Relaxed crystal structures

Rb3P (P63/mmc), relaxed in LAK:
{"group": "P6_3/mmc", "cell": {"a": 5.932, "c": 10.446}, "sites": [["Rb", "2b", 0, 0, 0.25], ["Rb", "4f", "1/3", "2/3", 0.5813], ["P", "2c", "1/3", "2/3", 0.25]]}

Na5MgSiP (P-6m2), relaxed in LAK:
{"group": "P-6m2", "cell": {"a": 4.795, "c": 9.087}, "sites": [["Na", "1a", 0, 0, 0], ["P", "1c", "1/3", "2/3", 0], ["Mg", "1b", 0, 0, 0.5], ["Si", "1f", "2/3", "1/3", 0.5], ["Na", "2h", "1/3", "2/3", 0.3206], ["Na", "2i", "2/3", "1/3", 0.1603]]}

Rb2KP (P63/mmc), relaxed in LAK:
{"group": "P6_3/mmc", "cell": {"a": 5.727, "c": 10.587}, "sites": [["K", "2b", 0, 0, 0.25], ["Rb", "4f", "1/3", "2/3", 0.5831], ["P", "2c", "1/3", "2/3", 0.25]]}

Na5ZnSiP (P-6m2), relaxed in LAK:
{"group": "P-6m2", "cell": {"a": 4.66, "c": 9.102}, "sites": [["Na", "1a", 0, 0, 0], ["P", "1c", "1/3", "2/3", 0], ["Zn", "1b", 0, 0, 0.5], ["Si", "1f", "2/3", "1/3", 0.5], ["Na", "2h", "1/3", "2/3", 0.3243], ["Na", "2i", "2/3", "1/3", 0.159]]}

Na5ZnSiP (Pmm2), relaxed in LAK:
{"group": "Pmm2", "cell": {"a": 5.029, "b": 4.457, "c": 7.476}, "sites": [["Si", "1a", 0, 0, 0.04], ["P", "1d", 0.5, 0.5, 0.5281], ["Zn", "1b", 0, 0.5, 0.1828], ["Na", "1c", 0.5, 0, 0.2858], ["Na", "1b", 0, 0.5, 0.7413], ["Na", "1c", 0.5, 0, 0.7478], ["Na", "1d", 0.5, 0.5, 0.0022], ["Na", "1a", 0, 0, 0.467]]}

Na3P (Fm-3m), relaxed in LAK:
{"group": "Fm-3m", "cell": {"a": 6.846}, "sites": [["P", "4a", 0, 0, 0], ["Na", "4b", 0.5, 0.5, 0.5], ["Na", "8c", 0.25, 0.25, 0.25]]}

Na5Al2P (P-6m2), relaxed in LAK:
{"group": "P-6m2", "cell": {"a": 4.742, "c": 9.372}, "sites": [["Na", "1a", 0, 0, 0], ["P", "1c", "1/3", "2/3", 0], ["Al", "1b", 0, 0, 0.5], ["Al", "1f", "2/3", "1/3", 0.5], ["Na", "2h", "1/3", "2/3", 0.3154], ["Na", "2i", "2/3", "1/3", 0.1533]]}

Na4LiAl2P (P-6m2), relaxed in LAK:
{"group": "P-6m2", "cell": {"a": 4.594, "c": 9.491}, "sites": [["Li", "1a", 0, 0, 0], ["P", "1c", "1/3", "2/3", 0], ["Al", "1b", 0, 0, 0.5], ["Al", "1f", "2/3", "1/3", 0.5], ["Na", "2h", "1/3", "2/3", 0.3157], ["Na", "2i", "2/3", "1/3", 0.1496]]}

Na5ZnSiP (P-6m2), relaxed in LAK:
{"group": "P-6m2", "cell": {"a": 4.625, "c": 9.232}, "sites": [["Na", "1a", 0, 0, 0], ["P", "1c", "1/3", "2/3", 0], ["Si", "1b", 0, 0, 0.5], ["Zn", "1f", "2/3", "1/3", 0.5], ["Na", "2h", "1/3", "2/3", 0.3239], ["Na", "2i", "2/3", "1/3", 0.1548]]}

Rb5NaP2 (P-6m2), relaxed in LAK:
{"group": "P-6m2", "cell": {"a": 5.654, "c": 10.607}, "sites": [["Na", "1a", 0, 0, 0], ["P", "1c", "1/3", "2/3", 0], ["Rb", "1b", 0, 0, 0.5], ["P", "1f", "2/3", "1/3", 0.5], ["Rb", "2h", "1/3", "2/3", 0.3334], ["Rb", "2i", "2/3", "1/3", 0.1648]]}

Na5CaSiP (P-6m2), relaxed in r2SCAN:
{"group": "P-6m2", "cell": {"a": 5.081, "c": 9.095}, "sites": [["Na", "1a", 0, 0, 0], ["P", "1c", "1/3", "2/3", 0], ["Ca", "1b", 0, 0, 0.5], ["Si", "1f", "2/3", "1/3", 0.5], ["Na", "2h", "1/3", "2/3", 0.3167], ["Na", "2i", "2/3", "1/3", 0.165]]}

Cs2NaP (P63/mmc), relaxed in r2SCAN:
{"group": "P6_3/mmc", "cell": {"a": 5.255, "c": 13.133}, "sites": [["Na", "2b", 0, 0, 0.25], ["Cs", "4f", "1/3", "2/3", 0.5987], ["P", "2c", "1/3", "2/3", 0.25]]}

Na5ZnSiP (R3m), relaxed in r2SCAN:
{"group": "R3m", "cell": {"a": 5.086, "c": 24.439}, "sites": [["Zn", "3a", 0, 0, 0], ["Si", "3a", 0, 0, 0.0923], ["P", "3a", 0, 0, 0.9075], ["Na", "3a", 0, 0, 0.2186], ["Na", "3a", 0, 0, 0.7811], ["Na", "3a", 0, 0, 0.3792], ["Na", "3a", 0, 0, 0.631], ["Na", "3a", 0, 0, 0.501]]}

CsNa2P (P-6m2), relaxed in LAK:
{"group": "P-6m2", "cell": {"a": 4.938, "c": 12.994}, "sites": [["Na", "1a", 0, 0, 0], ["P", "1c", "1/3", "2/3", 0], ["Na", "1b", 0, 0, 0.5], ["P", "1f", "2/3", "1/3", 0.5], ["Cs", "2h", "1/3", "2/3", 0.3343], ["Na", "2i", "2/3", "1/3", 0.1085]]}

CsKNaP (P-6m2), relaxed in LAK:
{"group": "P-6m2", "cell": {"a": 5.192, "c": 11.925}, "sites": [["Na", "1a", 0, 0, 0], ["P", "1c", "1/3", "2/3", 0], ["Na", "1b", 0, 0, 0.5], ["P", "1f", "2/3", "1/3", 0.5], ["Cs", "2h", "1/3", "2/3", 0.3338], ["K", "2i", "2/3", "1/3", 0.1431]]}

Cs2K3NaP2 (P-6m2), relaxed in r2SCAN:
{"group": "P-6m2", "cell": {"a": 5.538, "c": 11.067}, "sites": [["K", "1a", 0, 0, 0], ["P", "1c", "1/3", "2/3", 0], ["Na", "1b", 0, 0, 0.5], ["P", "1f", "2/3", "1/3", 0.5], ["Cs", "2h", "1/3", "2/3", 0.3333], ["K", "2i", "2/3", "1/3", 0.16]]}

CsNa5P2 (P3m1), relaxed in r2SCAN:
{"group": "P3m1", "cell": {"a": 4.936, "c": 10.883}, "sites": [["Na", "1a", 0, 0, 0], ["P", "1b", "1/3", "2/3", -0.0178], ["Na", "1c", "2/3", "1/3", 0.1394], ["Na", "1c", "2/3", "1/3", 0.8773], ["Na", "1a", 0, 0, 0.3884], ["P", "1c", "2/3", "1/3", 0.3945], ["Na", "1b", "1/3", "2/3", 0.2753], ["Cs", "1b", "1/3", "2/3", 0.6078]]}

CsRb2Na3P2 (P3m1), relaxed in LAK:
{"group": "P3m1", "cell": {"a": 5.082, "c": 12.169}, "sites": [["Na", "1a", 0, 0, 0], ["P", "1b", "1/3", "2/3", 0.004], ["Rb", "1c", "2/3", "1/3", 0.1828], ["Na", "1c", "2/3", "1/3", 0.9209], ["Na", "1a", 0, 0, 0.4988], ["P", "1c", "2/3", "1/3", 0.4878], ["Rb", "1b", "1/3", "2/3", 0.3551], ["Cs", "1b", "1/3", "2/3", 0.6779]]}
